Relaxed structures: Fm-3m ThO2(110) on Cmc21 ZrGeTe4(010)

2 cells of ThO2(110) on 1 of ZrGeTe4(010), with [1-10] along [100]; the film is strained by +1.1% and −0.8% in the plane and −0.2% along its normal. The learned potential PET-MAD placed the film on the substrate, for up to three pairs of terminations. DFT then relaxed up to 6 Å on each side of the interface, with the rest of the substrate held and the rest of the film rigid, and the same atoms of each slab alone.

The interface (6 Ge, 40 O, 24 Te, 20 Th and 6 Zr atoms), relaxed in r2SCAN+rVV10:
96
Lattice="3.9951 0 0 0 11.0912 0 0 0 57.6" pbc="T T F"
Te 0.006 10.726 7.1
Te 0.002 2.08 8.338
Te 1.993 8.044 8.694
Zr 1.999 0.023 9.22
Te 1.996 4.697 10.34
Ge 3.994 7.691 10.456
Ge 1.997 2.131 11.139
Te 0.003 10.258 11.258
Zr 0 5.552 12.365
Te 0 2.52 12.883
Te 1.998 7.613 13.216
Te 1.998 5.219 14.549
Te 1.998 10.764 15.142
Te 1.998 2.068 16.475
Te 0 8.065 16.807
Zr 0 0.006 17.326
Te 0 4.695 18.459
Ge 1.998 7.665 18.558
Ge 0 2.119 19.26
Te 1.998 10.241 19.359
Zr 1.998 5.552 20.493
Te 1.998 2.52 21.011
Te 0 7.613 21.343
Te 0 5.219 22.677
Te 0 10.764 23.269
Te 0 2.068 24.603
Te 1.998 8.065 24.935
Zr 1.998 11.089 25.453
Te 2.005 4.658 26.546
Ge 0.001 7.671 26.676
Ge 2.002 2.104 27.395
Te 0.001 10.234 27.49
Zr 0.007 5.545 28.568
Te 0.006 2.499 29.172
Te 1.999 7.611 29.462
Te 2.014 5.155 30.685
O 3.952 3.559 32.942
O 3.953 0.943 33.025
O 3.957 6.498 33.021
O 3.955 9.107 33.025
Th 1.956 2.211 33.072
Th 1.959 7.819 33.099
Th 3.955 5.015 34.807
Th 3.955 10.561 34.84
O 1.957 0.865 34.903
O 1.957 3.605 34.867
O 1.959 6.404 34.901
O 1.958 9.174 34.925
O 3.956 0.862 36.878
Th 1.958 2.242 36.899
O 3.955 3.62 36.861
O 3.956 6.396 36.872
Th 1.958 7.779 36.906
O 3.956 9.161 36.882
O 1.96 0.847 38.841
O 1.958 3.626 38.838
Th 3.956 5.009 38.839
O 1.96 6.393 38.841
O 1.958 9.172 38.838
Th 3.956 10.555 38.839
O 3.955 0.853 40.81
Th 1.959 2.237 40.812
O 3.957 3.62 40.814
O 3.955 6.399 40.81
Th 1.959 7.782 40.812
O 3.957 9.165 40.814
O 1.96 0.847 42.787
O 1.958 3.626 42.783
Th 3.956 5.009 42.785
O 1.96 6.393 42.787
O 1.958 9.172 42.783
Th 3.956 10.555 42.785
O 3.955 0.853 44.756
Th 1.959 2.237 44.758
O 3.957 3.62 44.76
O 3.955 6.399 44.756
Th 1.959 7.782 44.758
O 3.957 9.165 44.76
O 1.958 0.842 46.721
O 1.958 3.626 46.72
Th 3.958 5.008 46.701
O 1.958 6.387 46.721
O 1.958 9.171 46.72
Th 3.958 10.554 46.701
O 3.957 0.83 48.693
O 3.959 3.634 48.694
O 3.957 6.375 48.693
O 3.959 9.18 48.694
Th 1.96 2.232 48.814
Th 1.96 7.778 48.814
Th 3.962 5.003 50.484
Th 3.962 10.549 50.484
O 1.959 0.76 50.581
O 1.959 3.698 50.584
O 1.959 6.305 50.581
O 1.959 9.243 50.584

The strained slab of Fm-3m ThO2(110) alone (40 O and 20 Th atoms), relaxed in r2SCAN+rVV10:
60
Lattice="3.9951 0 0 0 11.0912 0 0 0 30.72" pbc="T T F"
O 3.961 0.909 6.561
O 3.961 3.519 6.561
O 3.961 6.454 6.561
O 3.961 9.064 6.561
Th 1.964 2.214 6.656
Th 1.965 7.759 6.656
Th 3.961 4.987 8.373
Th 3.961 10.532 8.373
O 1.964 0.839 8.46
O 1.964 3.589 8.459
O 1.964 6.385 8.46
O 1.963 9.135 8.459
O 3.962 0.833 10.435
O 3.961 3.596 10.434
O 3.962 6.379 10.435
O 3.961 9.142 10.434
Th 1.964 2.215 10.465
Th 1.964 7.761 10.465
O 1.965 0.826 12.403
O 1.962 3.605 12.399
Th 3.961 4.989 12.401
O 1.965 6.372 12.403
O 1.962 9.151 12.399
Th 3.961 10.534 12.401
O 3.96 0.833 14.372
Th 1.964 2.216 14.374
O 3.962 3.599 14.376
O 3.96 6.378 14.372
Th 1.964 7.761 14.374
O 3.962 9.145 14.376
O 1.965 0.826 16.349
O 1.962 3.605 16.345
Th 3.961 4.989 16.347
O 1.965 6.372 16.349
O 1.962 9.151 16.345
Th 3.961 10.534 16.347
O 3.96 0.833 18.318
Th 1.964 2.216 18.32
O 3.962 3.599 18.322
O 3.96 6.378 18.318
Th 1.964 7.761 18.32
O 3.962 9.145 18.322
O 1.963 0.821 20.283
O 1.962 3.605 20.282
Th 3.963 4.987 20.263
O 1.963 6.366 20.283
O 1.962 9.15 20.282
Th 3.963 10.533 20.263
O 3.962 0.809 22.255
O 3.964 3.613 22.256
O 3.962 6.354 22.255
O 3.964 9.159 22.256
Th 1.965 2.211 22.376
Th 1.965 7.757 22.376
Th 3.967 4.982 24.046
Th 3.967 10.528 24.046
O 1.964 0.739 24.143
O 1.964 3.677 24.146
O 1.964 6.284 24.143
O 1.964 9.223 24.146
